Relaxed point defects in CdAlAsSe (R3m)

Each is one defect in a periodic cell, named by the atoms that it adds and removes. Nearby atoms may have rearranged, and its site needn't be the most stable one. Unless it was free, the lattice is the bulk crystal's, which may come from another functional.

P in place of one Se atom (Al23As23Cd23PSe22, atomic moments summing to 0.6 μB), relaxed in r2SCAN+rVV10:
92
Lattice="0 2.3696 13.7717 12.3129 -2.3696 6.8859 10.2607 10.6633 0" pbc="T T T"
As 4.109 0.002 2.594
As 6.16 3.557 2.603
As 8.21 7.11 2.566
As 12.308 7.117 2.584
As 10.266 10.66 2.58
Al 4.109 2.37 3.315
Al 8.216 2.375 3.317
Al 6.172 5.933 3.31
Al 10.254 5.934 3.311
Al 12.313 9.481 3.322
Se 10.315 -1.22 5.743
Se 4.11 2.377 5.726
Se 8.226 2.361 5.734
Se 12.318 2.376 5.732
Se 6.163 5.924 5.727
Se 10.266 5.928 5.729
Se 14.37 5.93 5.724
Se 8.217 9.482 5.723
Se 12.32 9.485 5.735
Se 16.431 9.484 5.732
Cd 2.061 1.189 6.901
Cd 6.159 1.19 6.899
Cd 10.28 1.166 6.894
Cd 14.369 1.186 6.898
Cd 4.11 4.745 6.897
Cd 8.217 4.742 6.895
Cd 16.426 4.743 6.895
Cd 12.32 4.751 6.896
Cd 10.265 8.3 6.901
Cd 14.372 8.3 6.895
Cd 18.488 8.288 6.884
As 2.056 1.19 9.485
As 6.163 1.188 9.49
As 10.269 1.188 9.485
As 14.368 1.191 9.489
As 4.11 4.741 9.487
As 8.212 4.743 9.485
As 12.314 4.745 9.489
As 16.422 4.74 9.488
As 10.262 8.297 9.488
As 14.371 8.297 9.485
As 18.473 8.299 9.479
Al 8.212 0.001 10.205
Al 12.318 -0.005 10.197
Al 2.057 3.554 10.207
Al 6.159 3.556 10.208
Al 10.26 3.56 10.208
Al 14.368 3.563 10.208
Al 8.212 7.114 10.217
Al 12.312 7.123 10.212
Al 16.422 7.112 10.201
Al 20.526 7.102 10.193
Al 14.362 10.671 10.206
Al 10.277 10.67 10.276
Se 8.215 0.009 12.62
Se 12.32 0.002 12.61
Se 2.051 3.566 12.616
Se 6.157 3.557 12.619
Se 10.269 3.565 12.62
Se 14.362 3.574 12.622
Se 8.193 7.113 12.624
Se 16.426 7.113 12.617
Se 12.304 7.173 12.625
P 10.242 10.655 12.586
Se 14.365 10.658 12.616
Cd 8.343 9.547 13.721
Cd 4.096 2.367 13.768
Cd 8.212 2.379 13.783
Cd 12.317 2.367 13.785
Cd 6.158 5.929 13.784
Cd 10.261 5.947 13.771
Cd 18.484 5.925 13.783
Cd 14.357 5.954 13.778
Cd 16.419 9.484 13.782
Cd 20.53 9.477 13.786
Cd 12.205 9.601 13.755
Cd 10.32 12.881 13.75
As 8.216 2.371 16.377
As 12.314 2.372 16.374
As 10.266 5.927 16.367
As 14.368 5.931 16.369
As 18.471 5.927 16.374
As 16.421 9.479 16.373
As 20.528 9.478 16.373
Al 6.159 1.187 17.091
Al 10.269 1.177 17.101
Al 12.314 4.743 17.087
Al 16.419 4.74 17.089
Al 14.36 8.302 17.081
Al 18.478 8.297 17.104
Se 16.416 4.743 19.501
Se 18.475 8.28 19.513

Li in place of one Cd atom (Al12As12Cd11LiSe12, charge +1), loosely relaxed in r2SCAN+rVV10:
48
Lattice="-8.2086 2.3696 -6.8859 -2.0521 -8.2936 -6.8859 -10.2607 1.1848 6.8859" pbc="T T T"
As -9.918 -5.726 -11.292
Al -10.152 -3.381 -10.424
Se -4.056 -7.148 -8.035
Se -10.331 -3.653 -8.047
Se -14.594 -3.573 -8.047
Se -6.101 -3.525 -7.996
Se -8.219 0.063 -8.036
Cd -8.179 -4.722 -6.952
Cd -10.232 -1.256 -7.017
Cd -12.508 -4.731 -6.936
Cd -16.64 -4.79 -6.751
Se -19.226 -3.99 -6.688
Li -9.035 1.893 -6.737
As -10.186 -1.158 -4.404
As -12.254 2.421 -4.403
As -12.277 -4.693 -4.315
As -8.115 -4.685 -4.333
As -4.049 -4.713 -4.298
As -6.106 -1.152 -4.299
As -14.3 -1.148 -4.312
As -16.257 -4.696 -4.203
As -18.351 -1.068 -4.202
Al -10.186 -5.881 -4.088
Al -10.219 1.209 -3.739
Al -6.089 -5.916 -3.572
Al -12.234 -2.303 -3.597
Al -8.168 -2.315 -3.571
Al -4.05 -2.338 -3.601
Al -14.269 1.218 -3.598
Al -14.279 -5.945 -3.521
Al -16.331 -2.321 -3.516
Al -5.952 1.19 -3.54
Se -10.171 1.24 -1.32
Se -8.339 -2.557 -1.161
Se -12.265 -2.377 -1.184
Se -4.107 -2.369 -1.183
Se -14.353 1.228 -1.186
Se -6.279 1.173 -1.162
Cd -8.304 -0.169 -0.053
Cd -12.257 0.037 -0.098
Cd -4.155 0.064 -0.13
Cd -14.324 -3.606 -0.016
Cd -6.156 -3.553 -0.024
Cd -16.447 0.057 -0.017
Cd -10.414 -3.722 0.136
As -12.259 0.031 2.516
As -8.151 0.008 2.568
Al -10.236 -1.1 3.364

Li in place of one Cd atom (Al12As12Cd11LiSe12, charge +3), relaxed in r2SCAN+rVV10:
48
Lattice="-8.2086 2.3696 -6.8859 -2.0521 -8.2936 -6.8859 -10.2607 1.1848 6.8859" pbc="T T T"
As -9.925 -5.729 -11.233
Al -10.218 -3.358 -10.425
Se -3.928 -7.124 -8.054
Se -10.336 -3.585 -8.053
Se -8.139 0.159 -8.058
Se -14.638 -3.554 -8.046
Se -6.134 -3.543 -8.027
Cd -12.519 -4.657 -6.952
Cd -8.215 -4.741 -6.987
Cd -10.183 -1.194 -7.024
Cd -16.614 -4.859 -6.765
Li -9.25 1.767 -6.605
Se -19.279 -4.036 -6.536
As -8.121 -4.685 -4.365
As -10.177 -1.149 -4.403
As -12.241 2.426 -4.407
As -12.263 -4.674 -4.346
As -4.086 -4.7 -4.31
As -6.115 -1.186 -4.308
As -14.279 -1.137 -4.333
As -16.27 -4.705 -4.17
As -18.363 -1.081 -4.174
Al -10.187 -5.88 -4.128
Al -14.224 -5.947 -3.564
Al -6.118 -5.914 -3.578
Al -16.31 -2.311 -3.561
Al -12.232 -2.309 -3.606
Al -8.18 -2.338 -3.574
Al -4.037 -2.329 -3.618
Al -14.272 1.221 -3.605
Al -10.323 1.15 -3.602
Al -5.967 1.126 -3.536
Se -8.35 -2.598 -1.155
Se -12.287 -2.357 -1.185
Se -4.076 -2.348 -1.2
Se -6.227 1.139 -1.165
Se -14.345 1.192 -1.184
Se -10.125 1.27 -1.241
Cd -8.247 -0.21 -0.067
Cd -12.225 0.049 -0.091
Cd -4.073 0.083 -0.142
Cd -14.357 -3.585 -0.033
Cd -6.128 -3.532 -0.048
Cd -16.451 0.019 -0.031
Cd -10.462 -3.684 0.115
As -12.254 0.032 2.508
As -8.126 0.013 2.54
Al -10.209 -1.057 3.316

Li in place of one Cd atom (Al12As12Cd11LiSe12, charge +2, atomic moments summing to 0.6 μB), relaxed in r2SCAN+rVV10:
48
Lattice="-8.2086 2.3696 -6.8859 -2.0521 -8.2936 -6.8859 -10.2607 1.1848 6.8859" pbc="T T T"
As -9.951 -5.745 -11.237
Al -10.189 -3.377 -10.414
Se -3.948 -7.13 -8.052
Se -8.153 0.148 -8.054
Se -14.62 -3.561 -8.049
Se -10.331 -3.6 -8.037
Se -6.133 -3.541 -8.022
Cd -12.514 -4.683 -6.952
Cd -8.209 -4.74 -6.964
Cd -10.184 -1.204 -7.018
Cd -6.19 -1.163 -6.904
Cd -16.61 -4.85 -6.761
Se -19.256 -4.013 -6.576
Li -9.196 1.802 -6.625
As -8.122 -4.688 -4.35
As -10.18 -1.156 -4.402
As -12.248 2.426 -4.404
As -12.272 -4.681 -4.34
As -4.068 -4.708 -4.303
As -6.113 -1.169 -4.303
As -14.292 -1.143 -4.33
As -16.273 -4.702 -4.185
As -18.366 -1.079 -4.186
Al -10.189 -5.882 -4.119
Al -10.281 1.175 -3.662
Al -14.247 -5.949 -3.558
Al -6.104 -5.913 -3.574
Al -12.233 -2.304 -3.611
Al -8.173 -2.329 -3.572
Al -4.046 -2.335 -3.61
Al -14.269 1.22 -3.611
Al -16.316 -2.311 -3.544
Al -5.967 1.158 -3.529
Se -10.137 1.259 -1.279
Se -8.343 -2.587 -1.162
Se -12.292 -2.365 -1.194
Se -4.073 -2.35 -1.192
Se -6.235 1.146 -1.152
Se -14.355 1.196 -1.194
Cd -8.265 -0.2 -0.068
Cd -12.233 0.048 -0.104
Cd -4.082 0.08 -0.135
Cd -14.358 -3.587 -0.019
Cd -6.13 -3.537 -0.04
Cd -10.454 -3.675 0.125
As -12.262 0.029 2.503
As -8.138 0.009 2.545
Al -10.222 -1.071 3.326

Li in place of one Cd atom (Al23As23Cd22LiSe23, charge -1), relaxed in r2SCAN+rVV10:
92
Lattice="0 2.3696 13.7717 12.3129 -2.3696 6.8859 10.2607 10.6633 0" pbc="T T T"
As 10.263 10.662 2.457
As 4.094 -0.003 2.605
As 6.158 3.556 2.605
As 8.213 7.122 2.599
As 12.307 7.12 2.599
Al 4.098 2.365 3.316
Al 8.206 2.366 3.327
Al 6.167 5.929 3.314
Al 10.257 5.931 3.315
Al 12.252 9.511 3.304
Se 4.11 2.37 5.736
Se 8.23 2.359 5.743
Se 12.316 2.373 5.74
Se 6.164 5.921 5.734
Se 10.262 5.933 5.737
Se 14.365 5.926 5.733
Se 8.213 9.48 5.731
Se 12.327 9.478 5.73
Se 16.446 9.468 5.742
Se 10.379 -1.25 5.753
Cd 10.278 1.105 6.883
Cd 14.352 1.107 6.887
Cd 2.048 1.182 6.904
Cd 6.164 1.179 6.899
Cd 4.108 4.741 6.902
Cd 8.218 4.731 6.902
Cd 12.313 4.735 6.899
Cd 16.417 4.732 6.897
Cd 10.27 8.309 6.903
Cd 14.38 8.3 6.897
Cd 18.553 8.317 6.885
As 2.046 1.187 9.495
As 6.154 1.183 9.493
As 10.27 1.173 9.485
As 14.358 1.175 9.488
As 4.102 4.737 9.495
As 8.21 4.737 9.496
As 12.312 4.738 9.494
As 16.417 4.736 9.493
As 10.261 8.294 9.497
As 14.37 8.292 9.492
As 18.483 8.291 9.487
Al 12.312 -0.073 10.189
Al 8.212 -0.005 10.201
Al 10.259 3.536 10.203
Al 14.362 3.54 10.203
Al 6.152 3.552 10.216
Al 8.208 7.108 10.215
Al 12.31 7.108 10.213
Al 16.429 7.11 10.202
Al 20.582 7.142 10.19
Al 14.354 10.664 10.215
Al 2.051 3.553 10.257
Al 10.257 10.659 10.256
Se 8.216 0.002 12.62
Se 12.318 0.007 12.615
Se 1.946 3.49 12.641
Se 6.142 3.552 12.631
Se 10.26 3.559 12.62
Se 14.367 3.562 12.62
Se 8.208 7.134 12.629
Se 12.311 7.132 12.627
Se 16.425 7.109 12.62
Se 14.368 10.664 12.628
Se 10.263 10.801 12.639
Cd 4.035 2.397 13.775
Cd 8.203 2.372 13.791
Cd 12.314 2.369 13.792
Cd 6.158 5.933 13.781
Cd 10.258 5.931 13.783
Cd 14.362 5.937 13.784
Cd 18.48 5.925 13.787
Cd 8.274 9.537 13.769
Cd 12.249 9.533 13.769
Cd 16.418 9.486 13.786
Cd 20.534 9.477 13.789
As 8.207 2.367 16.383
As 12.312 2.364 16.382
As 10.26 5.924 16.378
As 14.362 5.926 16.378
As 18.466 5.921 16.381
As 16.417 9.477 16.38
As 20.524 9.48 16.381
Al 6.144 1.189 17.097
Al 10.254 1.183 17.141
Al 12.308 4.73 17.1
Al 16.411 4.734 17.1
Al 14.351 8.301 17.087
Al 18.472 8.295 17.101
Se 16.397 4.727 19.513
Se 18.466 8.289 19.514
Li 12.318 0.005 20.57
